Relaxed crystal structures

TlIBr2 (R-3m), relaxed in r2SCAN+rVV10:
{"group": "R-3m", "cell": {"a": 4.795, "c": 26.744}, "sites": [["Tl", "3a", 0, 0, 0], ["I", "3b", 0, 0, 0.5], ["Br", "6c", 0, 0, 0.3984]]}

Sc2TlP (R-3m), relaxed in r2SCAN+rVV10:
{"group": "R-3m", "cell": {"a": 3.654, "c": 22.566}, "sites": [["Sc", "6c", 0, 0, 0.2324], ["Tl", "3a", 0, 0, 0], ["P", "3b", 0, 0, 0.5]]}

TlLuTe2 (R-3m), relaxed in r2SCAN+rVV10:
{"group": "R-3m", "cell": {"a": 4.336, "c": 24.289}, "sites": [["Tl", "3a", 0, 0, 0], ["Lu", "3b", 0, 0, 0.5], ["Te", "6c", 0, 0, 0.2369]]}

TlAgO2 (R-3m), relaxed in r2SCAN+rVV10:
{"group": "R-3m", "cell": {"a": 3.403, "c": 19.179}, "sites": [["Tl", "3a", 0, 0, 0], ["Ag", "3b", 0, 0, 0.5], ["O", "6c", 0, 0, 0.3924]]}

CsTlO2 (R-3m), relaxed in r2SCAN+rVV10:
{"group": "R-3m", "cell": {"a": 3.532, "c": 19.984}, "sites": [["Cs", "3a", 0, 0, 0], ["Tl", "3b", 0, 0, 0.5], ["O", "6c", 0, 0, 0.2241]]}

KTlO2 (R-3m), relaxed in r2SCAN+rVV10:
{"group": "R-3m", "cell": {"a": 3.434, "c": 18.183}, "sites": [["K", "3a", 0, 0, 0], ["Tl", "3b", 0, 0, 0.5], ["O", "6c", 0, 0, 0.2324]]}
